Relaxed structures: P4/nmm TaMoN(001) on P42/nmc ZrO2(001)

5 cells of TaMoN(001) on 4 of ZrO2(001), with [2-10] along [100]; the film is strained by +4.7% and +4.7% in the plane and −2.7% along its normal. The learned potential PET-MAD placed the film on the substrate, for up to three pairs of terminations. DFT then relaxed up to 6 Å on each side of the interface, with the rest of the substrate held and the rest of the film rigid, and the same atoms of each slab alone.

The interface (20 Mo, 20 N, 56 O, 20 Ta and 28 Zr atoms), relaxed in r2SCAN+rVV10:
144
Lattice="7.1917 0 0 0 7.1917 0 0 0 46.08" pbc="T T F"
O 1.779 0.008 6.812
O 5.375 0.008 6.812
O 1.779 3.603 6.812
O 5.375 3.603 6.812
Zr 1.781 1.804 7.759
Zr 5.377 1.804 7.759
Zr 1.781 5.4 7.759
Zr 5.377 5.4 7.759
O 3.58 1.808 8.697
O 7.176 1.808 8.697
O 3.58 5.404 8.697
O 7.176 5.404 8.697
O 1.781 0.009 9.429
O 5.377 0.009 9.429
O 1.781 3.605 9.429
O 5.377 3.605 9.429
Zr 3.577 0.001 10.399
Zr 7.173 0.001 10.399
Zr 3.577 3.597 10.399
Zr 7.173 3.597 10.399
O 3.589 1.799 11.404
O 7.185 1.799 11.404
O 3.589 5.395 11.404
O 7.185 5.395 11.404
O 1.796 0 12.009
O 5.392 0 12.009
O 1.796 3.596 12.009
O 5.392 3.596 12.009
Zr 1.798 1.798 13.018
Zr 5.394 1.798 13.018
Zr 1.798 5.394 13.018
Zr 5.394 5.394 13.018
O 0 1.798 14.06
O 3.596 1.798 14.06
O 0 5.394 14.06
O 3.596 5.394 14.06
O 1.798 0 14.578
O 5.394 0 14.578
O 1.798 3.596 14.578
O 5.394 3.596 14.578
Zr 0 0 15.619
Zr 3.596 0 15.619
Zr 0 3.596 15.619
Zr 3.596 3.596 15.619
O 0 1.798 16.66
O 3.596 1.798 16.66
O 0 5.394 16.66
O 3.596 5.394 16.66
O 1.798 0 17.179
O 5.394 0 17.179
O 1.798 3.596 17.179
O 5.394 3.596 17.179
Zr 1.798 1.798 18.22
Zr 5.394 1.798 18.22
Zr 1.798 5.394 18.22
Zr 5.394 5.394 18.22
O 3.607 1.585 19.179
O 7.189 1.897 19.286
O 3.575 5.481 19.266
O 0.015 5.271 19.36
O 1.948 3.467 19.749
O 5.284 3.565 19.718
O 1.709 7.187 19.651
O 5.454 7.186 19.872
Zr 3.478 0.05 20.685
Zr 0.001 3.529 20.719
Zr 0.058 0.126 20.84
Zr 3.662 3.707 20.973
O 3.729 1.811 21.839
O 7.048 1.8 21.863
O 3.961 5.558 21.854
O 1.589 4.129 22.113
O 1.908 0.01 22.199
O 5.686 3.794 22.254
O 6.72 6.166 22.399
Zr 1.272 5.554 23.4
Zr 5.086 5.452 23.627
Zr 3.06 1.262 23.801
Zr 6.294 2.395 23.754
O 5.286 0.505 24.036
O 1.169 1.871 24.197
O 4.2 3.164 24.174
O 3.017 6.25 24.238
O 6.886 4.484 24.3
N 4.882 5.405 25.931
N 0.536 6.801 25.926
N 3.362 1.136 25.978
N 6.256 2.465 25.981
N 1.978 3.995 26.006
Ta 5.589 0.34 26.272
Ta 1.219 1.817 26.314
Ta 4.067 3.284 26.291
Ta 2.692 6.119 26.34
Ta 7.052 4.678 26.373
Mo 3.402 1.095 28.112
Mo 6.274 2.516 28.119
Mo 4.851 5.408 28.109
Mo 0.527 6.844 28.114
Mo 1.974 3.972 28.156
Mo 5.562 0.373 29.575
Mo 1.246 1.807 29.581
Mo 4.128 3.245 29.581
Mo 6.995 4.689 29.585
Mo 2.694 6.129 29.583
Ta 3.406 1.091 31.398
Ta 6.283 2.53 31.398
Ta 1.968 3.968 31.398
Ta 4.845 5.406 31.398
Ta 0.529 6.845 31.398
N 5.562 0.371 31.732
N 1.247 1.81 31.732
N 4.124 3.248 31.732
N 7 4.686 31.732
N 2.685 6.125 31.732
N 3.404 1.091 33.575
N 6.281 2.529 33.575
N 1.966 3.967 33.575
N 4.843 5.406 33.575
N 0.528 6.844 33.575
Ta 5.563 0.371 33.91
Ta 1.248 1.809 33.91
Ta 4.124 3.248 33.91
Ta 7.001 4.686 33.91
Ta 2.686 6.124 33.91
Mo 3.4 1.084 35.712
Mo 6.277 2.522 35.712
Mo 1.962 3.961 35.712
Mo 4.838 5.399 35.712
Mo 0.523 6.837 35.712
Mo 5.559 0.365 37.145
Mo 1.244 1.803 37.145
Mo 4.12 3.242 37.145
Mo 6.997 4.68 37.145
Mo 2.682 6.118 37.145
Ta 3.406 1.088 38.912
Ta 6.283 2.526 38.912
Ta 1.968 3.964 38.912
Ta 4.845 5.403 38.912
Ta 0.53 6.841 38.912
N 5.56 0.366 39.284
N 1.245 1.804 39.284
N 4.122 3.242 39.284
N 6.998 4.681 39.284
N 2.683 6.119 39.284

The strained slab of P4/nmm TaMoN(001) alone (20 Mo, 20 N and 20 Ta atoms), relaxed in r2SCAN+rVV10:
60
Lattice="7.1917 0 0 0 7.1917 0 0 0 26.88" pbc="T T F"
N 3.422 1.1 6.777
N 6.298 2.538 6.778
N 1.983 3.977 6.778
N 4.86 5.415 6.778
N 0.545 6.854 6.777
Ta 5.582 0.384 7.152
Ta 1.266 1.82 7.152
Ta 4.142 3.26 7.152
Ta 7.02 4.698 7.152
Ta 2.706 6.138 7.152
Mo 3.421 1.1 8.929
Mo 6.298 2.538 8.929
Mo 1.982 3.977 8.929
Mo 4.859 5.415 8.929
Mo 0.544 6.853 8.929
Mo 5.579 0.382 10.367
Mo 1.264 1.82 10.367
Mo 4.14 3.258 10.367
Mo 7.017 4.697 10.367
Mo 2.702 6.135 10.367
Ta 3.421 1.101 12.184
Ta 6.298 2.539 12.184
Ta 1.983 3.978 12.184
Ta 4.859 5.416 12.184
Ta 0.544 6.854 12.184
N 5.577 0.381 12.518
N 1.262 1.819 12.518
N 4.138 3.257 12.518
N 7.015 4.696 12.518
N 2.7 6.134 12.518
N 3.419 1.1 14.362
N 6.296 2.539 14.362
N 1.981 3.977 14.362
N 4.857 5.415 14.362
N 0.542 6.854 14.362
Ta 5.577 0.381 14.696
Ta 1.262 1.819 14.696
Ta 4.139 3.257 14.696
Ta 7.016 4.696 14.696
Ta 2.701 6.134 14.696
Mo 3.415 1.093 16.498
Mo 6.292 2.532 16.498
Mo 1.976 3.97 16.498
Mo 4.853 5.408 16.498
Mo 0.538 6.847 16.498
Mo 5.573 0.375 17.931
Mo 1.258 1.813 17.931
Mo 4.135 3.251 17.931
Mo 7.012 4.69 17.931
Mo 2.697 6.128 17.931
Ta 3.421 1.097 19.699
Ta 6.298 2.535 19.699
Ta 1.983 3.974 19.699
Ta 4.859 5.412 19.699
Ta 0.544 6.851 19.699
N 5.575 0.375 20.07
N 1.26 1.814 20.07
N 4.137 3.252 20.07
N 7.013 4.69 20.07
N 2.698 6.129 20.07
